Relaxed structures from a DFT study of these cases:
- Fe on Ga's site with added H near the interface of amorphous Al2O3 on amorphous InGaZnO4
- Fe on Ga's site near the interface of amorphous Al2O3 on amorphous InGaZnO4

They can include metastable forms and reference structures, such as a clean host or a free molecule. Learned potentials proposed many of the starting structures, and made any amorphous part.

A periodic cell (Al52FeGa19HIn20O158Zn20, charge +2, net moment 4 μB), relaxed in r2SCAN:
271
Lattice="11 0 0 0 11 0 0 0 25.6374" pbc="T T T"
O 7.579 9.479 0.239
Ga 8.306 3.742 0.308
O 0.277 9.916 0.255
In 2.589 3.947 0.495
Zn 6.932 0.247 0.66
Zn 3.546 0.528 0.662
O 5.72 7.19 0.678
Ga 5.709 5.305 1.077
O 8.989 5.311 1.106
In 10.957 6.139 1.141
In 3.591 7.511 1.081
O 1.398 7.713 1.14
In 9.413 9.08 1.061
O 5.86 3.224 1.187
O 3.855 5.379 1.345
O 3.107 2.191 1.648
O 9.079 2.65 1.62
Zn 10.981 2.896 1.625
O 3.35 9.82 1.622
O 0.426 0.977 1.752
Zn 1.473 9.634 1.836
O 0.938 4.467 2.179
O 5.844 0.27 2.37
O 8.815 10.581 2.501
Ga 5.797 2.101 2.572
O 9.644 7.533 2.559
O 6.425 5.55 2.886
Zn 8.483 5.787 2.958
Ga 10.385 0.311 3.09
O 4.331 7.7 3.098
Ga 2.848 2.006 3.433
Zn 8.834 2.873 3.505
O 0.414 9.732 3.501
In 4.299 9.879 3.501
O 1.07 6.726 3.728
O 7.147 2.084 3.853
O 4.603 2.685 3.908
Zn 5.011 4.681 3.947
Ga 1.36 4.885 3.946
Ga 10.748 7.989 3.976
In 7.394 10.898 4.133
O 2.951 0.375 4.231
Zn 2.894 7.126 4.247
O 9.376 4.524 4.286
In 6.073 7.313 4.29
O 1.674 3.016 4.389
O 10.12 1.473 4.503
O 6.045 9.37 4.496
O 3.24 5.196 4.567
Zn 1.61 10.175 5.019
O 7.946 6.877 5.074
O 2.964 8.821 5.14
Ga 5.745 2.393 5.478
O 8.754 10.078 5.547
Zn 0.069 3.008 5.615
O 6.218 4.199 5.568
O 10.692 8.162 5.789
O 0.858 4.915 5.877
O 6.575 0.86 5.951
In 8.344 4.971 6.016
O 5.104 6.823 6.152
In 2.768 3.992 6.298
In 9.775 0.592 6.496
O 4.159 2.363 6.624
In 8.694 8.238 6.614
Zn 0.363 6.558 6.702
O 0.854 10.772 6.726
In 3.879 8.27 6.933
Zn 2.723 0.9 7.032
O 9.655 2.723 7
O 1.477 2.53 7.168
Zn 5.679 5.308 7.215
O 4.175 10.37 7.288
O 9.501 6.295 7.384
O 1.765 7.681 7.644
In 6.4 10.782 7.666
Ga 0.81 9.288 7.845
O 7.409 4.576 7.919
O 7.088 8.772 7.893
O 3.964 4.58 8.005
O 8.444 0.463 8.153
In 8.076 2.612 8.532
Ga 4.393 2.61 8.551
O 10.122 9.082 8.609
O 6.087 1.892 8.664
In 0.286 3.091 8.794
Zn 8.799 5.531 9.028
O 3.299 1.112 9.064
O 4.223 8.281 9.051
Ga 3.888 10.198 9.17
O 1.958 9.746 9.345
O 10.958 1.155 9.493
O 5.69 6.051 9.559
O 9.5 3.817 9.663
Zn 2.179 7.726 9.673
In 6.298 8.183 9.743
Ga 3.97 5.177 9.8
O 5.688 10.397 9.8
O 1.766 4.006 9.991
H 6.335 5.465 9.977
In 9.37 10.982 9.995
Zn 1.637 0.518 10.065
Ga 9.974 7.977 10.127
O 8.325 7.053 10.228
O 4.405 3.427 10.32
O 0.419 6.932 10.387
Zn 6.13 1.234 10.561
O 8.062 1.553 10.573
O 3.081 6.426 10.79
Ga 2.834 2.993 11.267
O 9.742 9.419 11.305
In 1.127 5.354 11.642
O 2.141 1.374 11.673
In 9.189 2.807 11.784
O 5.929 8.487 11.917
O 3.44 9.241 11.858
Zn 8.105 6.371 12.114
Fe 4.28 7.469 12.066
O 5.178 1.227 12.206
O 10.967 3.641 12.265
O 8.112 4.555 12.365
O 5.28 6.139 12.416
Zn 4.998 10.329 12.414
O 2.75 4.233 12.584
O 10.106 0.988 12.741
Ga 0.92 1.233 13.039
Ga 9.855 9.121 13.146
O 8.38 7.879 13.249
Ga 2.273 9.103 13.326
O 0.537 8.302 13.414
Zn 4.26 4.836 13.51
O 3.194 7.303 13.48
O 0.401 5.66 13.618
Ga 5.92 2.038 13.652
O 7.78 2.189 13.667
Ga 6.693 8.414 13.771
O 1.586 10.75 13.892
O 5.867 3.845 13.971
Al 7.73 4.074 14.04
O 6.241 10.178 14.035
Al 0.06 3.991 14.09
O 0.966 2.479 14.329
Al 0.584 7.006 14.666
O 9.537 9.998 14.693
In 9.3 1.115 14.809
O 9.409 3.734 14.826
O 7.496 5.621 14.986
O 3.161 9.219 15.056
O 5.73 7.615 15.208
O 5.306 1.457 15.331
O 4.13 5.712 15.365
Al 3.65 7.505 15.358
Al 6.169 10.934 15.646
O 1.967 6.774 15.685
O 10.203 7.267 15.695
Al 2.014 10.443 15.65
O 3.081 3.422 15.797
Al 5.851 5.71 15.793
O 0.666 4.277 16.002
Al 1.418 2.523 16.071
Al 2.443 5.06 16.083
Al 8.619 6.529 16.092
O 7.794 0.353 16.197
Al 9.855 9.01 16.188
O 2.288 1.017 16.29
O 8.167 8.296 16.337
O 0.547 9.657 16.346
Al 4.604 2.772 16.391
O 10.549 1.881 16.485
Al 9.806 3.569 16.672
O 5.774 4.11 16.723
O 5.523 9.759 16.776
Al 6.515 8.243 16.929
O 8.079 2.803 17.247
O 8.922 5.135 17.172
O 6.683 6.408 17.328
O 3.946 7.672 17.292
Al 7.282 4.315 17.622
O 2.766 10.18 17.667
Al 7.884 1.147 17.776
O 2.503 5.226 17.846
O 4.319 1.964 17.916
Al 4.213 9.313 17.867
O 1.552 2.601 18.037
Al 2.659 1.079 18.133
Al 1.031 9.6 18.057
Al 2.734 6.88 18.357
O 10.164 9.107 18.436
O 10.328 3.523 18.489
O 6.478 0.526 18.644
Al 10.889 1.791 18.617
O 1.379 7.968 18.564
O 9.325 0.805 18.731
Al 1.159 4.309 18.664
O 6.723 8.503 18.708
O 0.886 0.212 18.806
O 0.122 5.757 18.877
Al 7.202 6.792 19.143
Al 9.459 5.059 19.204
Al 10.7 7.447 19.246
O 7.466 4.763 19.321
O 8.945 6.855 19.288
Al 5.128 1.529 19.47
O 4.551 9.351 19.645
Al 9.479 10.29 19.62
Al 6.381 9.973 19.803
O 3.353 0.906 19.87
O 3.46 6.74 19.957
O 5.951 6.398 20.35
O 0.452 1.921 20.422
O 1.881 4.246 20.353
O 6 2.816 20.452
O 8.003 10.162 20.498
Al 0.976 0.204 20.698
Al 6.156 4.635 20.798
Al 4.845 7.769 20.757
O 2.082 9.773 20.844
O 5.575 0.366 20.882
O 9.764 4.733 20.932
Al 3.765 10.497 20.945
O 0.107 7.497 20.979
O 10.459 10.344 21.044
Al 2.949 5.478 21.077
Al 1.29 2.995 21.479
O 6.201 8.79 21.465
O 4.382 4.582 21.649
Al 6.606 1.671 21.821
Al 0.048 5.803 21.801
Al 1.667 8.184 21.767
O 3.611 8.235 22.019
Al 7.599 9.621 22.135
O 1.811 6.287 22.157
O 8.275 2.349 22.251
O 7.196 4.861 22.306
Al 8.886 4.2 22.39
O 0.99 0.483 22.514
O 2.688 2.463 22.507
O 0.409 3.966 22.629
O 3.869 10.94 22.759
Al 4.144 3.37 22.923
Al 10.61 10.243 22.851
O 6.998 0.109 23.009
O 9.069 9.083 22.987
O 5.614 2.4 23.132
O 9.791 5.948 23.09
Al 2.461 0.853 23.3
O 0.773 8.868 23.273
O 5.035 6.446 23.634
Al 4.151 7.915 23.645
Al 6.59 5.762 23.717
Al 5.355 10.835 23.738
Al 9.284 7.47 23.764
Al 8.708 1.72 23.869
O 10.006 0.53 24.185
O 9.317 3.544 24.219
O 7.59 7.168 24.205
Al 0.106 3.932 24.329
O 5.367 9.131 24.26
O 4.069 3.479 24.694
O 2.837 8.062 24.782
O 2.142 0.524 24.962
Al 5.721 2.648 25.024
Al 1.052 8.405 25.011
O 6.703 4.609 25.109
O 5.202 0.811 25.236
O 7.508 1.952 25.184
O 1.013 5.143 25.211
O 10.275 7.667 25.234
Al 6.563 8.223 25.207
O 0.591 2.576 25.351
Al 0.44 0.743 25.501

A periodic cell (Al52FeGa19HIn20O158Zn20, charge +1, net moment 5 μB), relaxed in r2SCAN:
271
Lattice="11 0 0 0 11 0 0 0 25.6374" pbc="T T T"
O 7.588 9.478 0.242
Ga 8.304 3.745 0.321
O 0.289 9.923 0.265
In 2.586 3.948 0.493
Zn 6.941 0.248 0.662
Zn 3.564 0.525 0.674
O 5.725 7.186 0.683
Ga 5.71 5.301 1.085
O 8.98 5.317 1.115
In 3.586 7.504 1.091
O 1.396 7.716 1.144
In 9.423 9.083 1.076
O 5.871 3.227 1.186
In 10.953 6.144 1.153
O 3.855 5.376 1.337
O 3.109 2.198 1.632
O 9.08 2.657 1.63
Zn 10.981 2.899 1.646
O 3.362 9.799 1.594
O 0.427 0.983 1.765
Zn 1.487 9.635 1.854
O 0.931 4.478 2.182
O 5.835 0.268 2.342
O 8.827 10.584 2.503
Ga 5.801 2.094 2.567
O 9.654 7.525 2.567
O 6.417 5.54 2.893
Zn 8.481 5.778 2.979
Ga 10.397 0.305 3.111
O 4.316 7.688 3.101
Ga 2.84 2.003 3.418
Zn 8.824 2.865 3.521
O 0.422 9.725 3.51
In 4.303 9.866 3.483
O 1.099 6.731 3.74
O 7.143 2.063 3.847
O 4.598 2.67 3.89
Ga 1.377 4.881 3.949
Zn 5.005 4.662 3.955
Ga 10.764 7.978 3.983
O 2.925 0.342 4.139
In 7.411 10.896 4.146
O 9.329 4.518 4.315
Zn 2.923 7.114 4.322
In 6.067 7.313 4.283
O 1.652 2.999 4.361
O 6.062 9.367 4.449
O 10.101 1.465 4.515
O 3.235 5.168 4.567
Zn 1.632 10.176 5.036
O 7.922 6.876 5.097
O 2.997 8.836 5.163
Ga 5.694 2.35 5.489
O 8.777 10.07 5.545
Zn 0.037 2.997 5.604
O 6.195 4.162 5.582
O 10.674 8.127 5.789
O 6.565 0.834 5.945
O 0.841 4.885 5.86
In 8.283 4.974 6.044
O 5.04 6.832 6.104
In 2.74 3.941 6.313
In 9.77 0.574 6.534
O 4.105 2.251 6.569
In 8.692 8.241 6.642
Zn 0.345 6.523 6.691
O 0.837 10.734 6.728
O 9.618 2.697 7.011
In 3.892 8.283 6.985
Zn 2.684 0.871 7.113
O 1.413 2.467 7.128
Zn 5.503 5.272 7.159
O 9.488 6.261 7.386
O 4.14 10.364 7.367
O 1.765 7.662 7.604
In 6.347 10.812 7.695
O 7.036 8.796 7.854
Ga 0.788 9.26 7.861
O 3.928 4.457 7.97
O 7.375 4.575 7.966
O 8.414 0.442 8.182
In 8.04 2.599 8.538
Ga 4.357 2.677 8.517
O 6.047 1.895 8.619
O 10.083 9.004 8.568
In 0.257 2.994 8.786
O 3.275 1.148 9.125
H 6.523 5.514 9.113
Zn 8.861 5.499 9.056
O 4.216 8.3 9.134
O 5.747 6.097 9.271
O 1.923 9.703 9.346
Ga 3.855 10.2 9.269
O 10.935 1.046 9.464
Zn 2.176 7.577 9.57
O 9.49 3.77 9.667
In 6.319 8.214 9.733
O 5.681 10.428 9.838
O 1.689 3.838 10.004
In 9.302 10.984 10.05
Zn 1.601 0.446 10.131
Ga 9.938 7.92 10.11
O 8.265 7.038 10.192
O 4.517 3.371 10.346
O 0.391 6.862 10.329
Ga 4.537 5.219 10.452
Zn 6.056 1.322 10.554
O 8.014 1.574 10.595
O 3.086 6.371 10.75
Ga 2.867 2.93 11.184
O 9.713 9.372 11.278
In 1.179 5.283 11.57
O 2.137 1.349 11.698
In 9.168 2.853 11.778
O 3.381 9.458 11.82
Fe 4.173 7.561 11.916
O 5.936 8.51 11.949
O 5.42 5.941 11.978
Zn 7.532 6.307 11.997
O 5.191 1.26 12.246
O 10.948 3.671 12.278
O 8.112 4.561 12.388
Zn 5.027 10.358 12.411
O 2.903 4.237 12.452
O 10.095 1.044 12.728
Ga 0.909 1.27 13.052
Ga 9.803 8.958 13.092
O 8.31 7.767 13.205
Ga 2.285 9.188 13.314
O 0.562 8.298 13.364
Zn 4.344 4.917 13.458
O 3.282 7.394 13.487
O 0.642 5.622 13.614
Ga 5.928 2.065 13.689
O 7.791 2.207 13.745
Ga 6.702 8.46 13.773
O 1.501 10.774 13.943
O 5.879 3.869 14.004
Al 0.077 4.022 14.075
Al 7.75 4.094 14.056
O 6.259 10.217 14.062
O 1.01 2.534 14.324
Al 0.668 7.008 14.607
O 9.495 9.948 14.585
In 9.303 1.078 14.786
O 9.437 3.84 14.83
O 7.469 5.62 15.021
O 3.135 9.268 15.076
O 5.747 7.643 15.221
O 4.137 5.735 15.327
Al 3.66 7.548 15.335
O 5.325 1.479 15.376
O 10.22 7.257 15.562
O 1.986 6.814 15.717
Al 1.968 10.46 15.679
Al 6.184 10.955 15.674
O 3.083 3.44 15.823
Al 5.838 5.729 15.832
Al 8.665 6.508 16.032
Al 1.418 2.547 16.076
O 0.671 4.296 16.051
Al 2.45 5.085 16.078
Al 9.849 8.99 16.051
O 7.83 0.326 16.218
O 2.267 1.032 16.312
O 10.536 1.897 16.442
Al 4.602 2.792 16.416
O 8.21 8.261 16.358
O 0.479 9.68 16.378
Al 9.818 3.593 16.66
O 5.755 4.133 16.766
O 5.537 9.771 16.796
Al 6.538 8.25 16.941
O 8.078 2.824 17.229
O 8.931 5.167 17.182
O 3.959 7.689 17.288
O 6.65 6.423 17.369
Al 7.288 4.34 17.624
O 2.736 10.18 17.677
Al 7.906 1.169 17.776
O 2.518 5.242 17.848
O 4.304 1.97 17.934
Al 4.2 9.332 17.857
Al 2.642 1.085 18.149
O 1.54 2.612 18.055
Al 0.988 9.603 18.094
Al 2.743 6.899 18.347
O 10.319 3.534 18.491
O 6.491 0.555 18.646
O 1.384 7.969 18.573
O 10.198 9.117 18.574
Al 10.894 1.815 18.658
Al 1.163 4.332 18.651
O 6.761 8.53 18.718
O 0.887 0.233 18.832
O 9.334 0.834 18.755
O 0.123 5.769 18.895
Al 9.463 5.067 19.222
Al 7.213 6.811 19.151
O 7.478 4.76 19.331
O 8.95 6.854 19.337
Al 10.702 7.46 19.289
Al 5.128 1.54 19.476
O 4.558 9.364 19.638
Al 9.483 10.324 19.666
Al 6.389 9.993 19.8
O 3.346 0.91 19.887
O 3.472 6.756 19.953
O 1.89 4.263 20.35
O 5.963 6.41 20.356
O 0.456 1.94 20.453
O 6.003 2.823 20.46
O 7.998 10.205 20.523
Al 0.983 0.221 20.726
Al 6.167 4.644 20.793
Al 4.854 7.782 20.753
O 5.573 0.374 20.883
O 9.782 4.725 20.95
O 2.077 9.778 20.858
O 0.116 7.496 21.017
Al 3.766 10.498 20.952
Al 2.962 5.493 21.069
O 10.453 10.392 21.093
Al 1.312 3.018 21.486
O 6.208 8.8 21.467
O 4.392 4.593 21.643
Al 6.61 1.676 21.825
Al 0.067 5.8 21.824
Al 1.675 8.191 21.785
O 3.623 8.251 22.022
Al 7.602 9.63 22.146
O 1.836 6.295 22.168
O 8.28 2.352 22.258
O 7.202 4.869 22.308
Al 8.886 4.205 22.398
O 1.009 0.494 22.541
O 2.707 2.474 22.508
O 0.444 3.987 22.647
O 3.877 10.946 22.766
Al 4.158 3.388 22.922
Al 10.619 10.259 22.881
O 6.995 0.115 23.018
O 9.07 9.09 23
O 5.626 2.418 23.133
O 9.798 5.951 23.104
Al 2.48 0.871 23.316
O 0.779 8.878 23.291
O 5.039 6.445 23.632
Al 4.155 7.913 23.649
Al 6.594 5.765 23.72
Al 5.358 10.832 23.746
Al 9.288 7.476 23.772
Al 8.717 1.729 23.878
O 10.012 0.54 24.203
O 9.324 3.549 24.22
O 7.593 7.171 24.208
Al 0.11 3.941 24.34
O 5.371 9.129 24.268
O 4.075 3.489 24.692
O 2.839 8.05 24.783
O 2.155 0.54 24.975
Al 5.726 2.655 25.024
Al 1.058 8.408 25.025
O 6.707 4.61 25.108
O 5.207 0.819 25.231
O 7.515 1.957 25.188
O 1.011 5.156 25.218
O 10.275 7.675 25.243
Al 6.569 8.223 25.218
O 0.594 2.586 25.362
Al 0.453 0.752 25.52

A periodic cell (Al52FeGa19HIn20O158Zn20, charge +1, net moment 5 μB), relaxed in r2SCAN:
271
Lattice="11 0 0 0 11 0 0 0 25.6374" pbc="T T T"
O 7.584 9.49 0.232
Ga 8.306 3.762 0.323
O 0.291 9.929 0.257
In 2.584 3.959 0.499
Zn 6.958 0.264 0.684
Zn 3.565 0.546 0.688
O 5.714 7.197 0.676
Ga 5.703 5.31 1.085
O 8.972 5.34 1.109
In 3.581 7.514 1.095
In 9.42 9.096 1.065
O 5.868 3.237 1.185
In 10.95 6.155 1.179
O 1.395 7.727 1.151
O 3.849 5.387 1.337
O 3.096 2.214 1.644
O 9.089 2.672 1.621
O 3.354 9.816 1.599
Zn 10.993 2.908 1.651
O 0.422 0.986 1.758
Zn 1.476 9.647 1.86
O 0.928 4.489 2.202
O 5.838 0.298 2.358
O 8.803 10.611 2.474
Ga 5.803 2.127 2.584
O 9.647 7.553 2.56
O 6.392 5.562 2.884
Zn 8.446 5.824 2.964
Ga 10.376 0.314 3.096
O 4.276 7.701 3.114
Ga 2.837 2.031 3.434
Zn 8.846 2.886 3.516
O 0.407 9.74 3.518
In 4.28 9.883 3.492
O 1.052 6.734 3.759
O 7.153 2.103 3.856
O 4.588 2.692 3.897
Zn 4.967 4.701 3.965
Ga 1.338 4.886 3.987
Ga 10.732 8.001 4
O 2.914 0.365 4.147
In 7.373 10.922 4.132
O 9.336 4.559 4.277
Zn 2.869 7.142 4.328
In 6.014 7.324 4.307
O 1.642 3.013 4.382
O 10.102 1.474 4.5
O 6.03 9.385 4.46
O 3.198 5.2 4.595
O 7.905 6.902 5.033
Zn 1.619 10.216 5.044
O 2.971 8.86 5.181
Ga 5.701 2.42 5.501
O 8.752 10.06 5.487
O 6.132 4.239 5.553
Zn 0.105 2.95 5.652
O 10.641 8.138 5.81
O 6.522 0.864 5.939
O 0.83 4.891 5.915
In 8.249 4.993 5.972
O 5.028 6.85 6.148
In 2.776 4.035 6.385
In 9.756 0.537 6.49
O 4.123 2.319 6.612
In 8.633 8.246 6.612
Zn 0.25 6.514 6.729
O 0.816 10.749 6.739
O 9.713 2.615 7.04
In 3.854 8.296 7.001
Zn 2.7 0.919 7.171
O 1.484 2.512 7.19
Zn 5.626 5.387 7.34
O 9.374 6.299 7.401
O 4.078 10.398 7.43
O 1.727 7.65 7.613
In 6.294 10.821 7.684
O 7.406 4.413 7.805
O 6.983 8.817 7.814
Ga 0.771 9.255 7.849
O 8.387 0.409 8.131
O 3.971 4.513 8.063
In 8.066 2.545 8.514
Ga 4.41 2.706 8.533
O 10.065 9.035 8.581
O 6.055 1.86 8.651
In 0.21 3.007 8.781
Zn 8.518 5.497 9.027
O 3.283 1.22 9.24
O 5.883 6.125 9.218
O 4.127 8.287 9.162
O 1.885 9.723 9.343
Ga 3.815 10.193 9.341
O 10.885 1.092 9.536
Zn 2.186 7.546 9.577
O 9.433 3.8 9.651
In 6.284 8.141 9.676
O 5.655 10.382 9.858
O 1.68 3.797 10.037
In 9.287 10.906 9.969
Ga 9.936 7.892 10.085
Zn 1.529 0.418 10.152
Ga 4.625 5.272 10.223
O 8.272 7.061 10.207
O 0.412 6.875 10.313
O 4.548 3.409 10.375
Zn 6.085 1.272 10.562
O 8.035 1.504 10.589
O 3.059 6.246 10.772
Ga 2.918 2.798 11.04
O 9.745 9.355 11.265
In 1.134 5.266 11.497
O 2.112 1.31 11.711
In 9.157 2.85 11.726
O 3.369 9.445 11.786
O 5.39 5.912 11.922
Zn 7.494 6.278 11.938
Fe 4.155 7.52 11.879
O 5.912 8.47 11.959
O 5.183 1.229 12.237
O 10.889 3.748 12.273
O 8.069 4.535 12.363
Zn 5.055 10.315 12.367
O 2.953 3.926 12.614
O 10.104 1.104 12.776
Ga 0.906 1.246 13.078
Ga 9.799 8.9 13.057
O 8.304 7.724 13.19
H 2.468 3.452 13.336
O 0.581 8.273 13.329
Ga 2.295 9.193 13.296
Zn 4.449 4.965 13.388
O 3.298 7.393 13.475
O 0.841 5.576 13.597
Ga 5.925 2.038 13.677
O 7.784 2.198 13.757
Ga 6.698 8.433 13.754
O 5.874 3.837 14.007
Al 7.739 4.081 14.037
O 1.484 10.756 13.965
Al 0.073 4.051 14.064
O 6.277 10.199 14.051
O 1.177 2.636 14.223
O 9.498 9.909 14.541
Al 0.729 6.988 14.563
In 9.265 1.029 14.763
O 9.441 3.91 14.802
O 7.446 5.602 15.014
O 3.145 9.266 15.059
O 5.754 7.638 15.226
O 4.146 5.725 15.294
Al 3.681 7.548 15.325
O 5.325 1.459 15.371
O 10.241 7.212 15.473
O 2.005 6.824 15.724
Al 1.973 10.436 15.697
Al 6.184 10.934 15.661
O 3.095 3.439 15.822
Al 5.834 5.728 15.849
Al 1.42 2.55 16.045
O 0.679 4.297 16.024
Al 8.693 6.467 15.973
Al 9.869 8.944 15.985
Al 2.465 5.089 16.067
O 7.832 0.294 16.217
O 2.252 1.029 16.296
O 10.55 1.917 16.294
O 8.249 8.212 16.35
Al 4.614 2.781 16.409
O 0.469 9.652 16.382
Al 9.818 3.584 16.628
O 5.757 4.124 16.771
O 5.55 9.756 16.794
Al 6.571 8.24 16.937
O 8.089 2.811 17.194
O 8.935 5.16 17.165
O 3.964 7.68 17.28
O 6.637 6.417 17.38
Al 7.3 4.329 17.613
O 2.731 10.168 17.65
Al 7.916 1.16 17.764
O 2.525 5.236 17.838
Al 4.204 9.323 17.847
O 4.301 1.956 17.924
O 1.529 2.604 18.044
Al 2.639 1.078 18.139
Al 0.976 9.591 18.106
Al 2.751 6.894 18.34
O 10.316 3.515 18.468
O 6.502 0.558 18.64
Al 1.174 4.33 18.644
O 1.39 7.957 18.573
O 10.216 9.111 18.621
O 9.358 0.833 18.733
Al 10.913 1.822 18.717
O 6.795 8.534 18.711
O 0.9 0.233 18.837
O 0.125 5.755 18.889
Al 7.224 6.808 19.145
Al 9.467 5.052 19.224
O 7.494 4.737 19.323
O 8.958 6.837 19.346
Al 10.706 7.448 19.299
Al 5.13 1.532 19.47
O 4.567 9.356 19.624
Al 9.491 10.33 19.675
Al 6.4 9.988 19.795
O 3.346 0.898 19.878
O 3.483 6.75 19.945
O 1.899 4.259 20.344
O 5.973 6.402 20.345
O 0.47 1.941 20.474
O 6.003 2.815 20.457
O 8.002 10.228 20.527
Al 1.001 0.214 20.738
Al 4.864 7.775 20.748
Al 6.173 4.636 20.788
O 5.572 0.366 20.874
O 2.085 9.768 20.855
O 9.799 4.705 20.951
O 0.125 7.483 21.023
Al 3.777 10.489 20.951
Al 2.972 5.492 21.066
O 10.458 10.409 21.102
O 6.223 8.795 21.449
Al 1.329 3.026 21.498
O 4.4 4.59 21.638
Al 6.61 1.669 21.827
Al 0.077 5.793 21.833
Al 1.682 8.186 21.789
O 3.636 8.253 22.016
Al 7.605 9.634 22.146
O 1.851 6.293 22.168
O 8.28 2.351 22.259
O 7.205 4.87 22.303
Al 8.884 4.205 22.397
O 1.027 0.487 22.547
O 2.72 2.473 22.508
O 0.47 4.002 22.657
O 3.885 10.945 22.766
Al 4.166 3.393 22.927
Al 10.625 10.262 22.888
O 6.989 0.114 23.014
O 9.074 9.093 22.998
O 5.63 2.419 23.135
O 9.797 5.952 23.099
Al 2.494 0.873 23.323
O 0.783 8.875 23.289
O 5.039 6.442 23.618
Al 4.156 7.911 23.648
Al 6.596 5.768 23.717
Al 9.29 7.477 23.772
Al 5.36 10.834 23.758
Al 8.723 1.74 23.882
O 10.018 0.548 24.2
O 9.329 3.556 24.214
O 7.592 7.176 24.205
Al 0.112 3.955 24.348
O 5.371 9.127 24.261
O 4.076 3.494 24.695
O 2.838 8.049 24.781
O 2.163 0.551 24.981
Al 5.729 2.659 25.029
Al 1.057 8.408 25.028
O 6.707 4.616 25.104
O 5.21 0.824 25.24
O 7.519 1.964 25.19
O 1.005 5.169 25.234
O 10.277 7.678 25.242
Al 6.569 8.229 25.216
O 0.599 2.596 25.361
Al 0.459 0.76 25.52
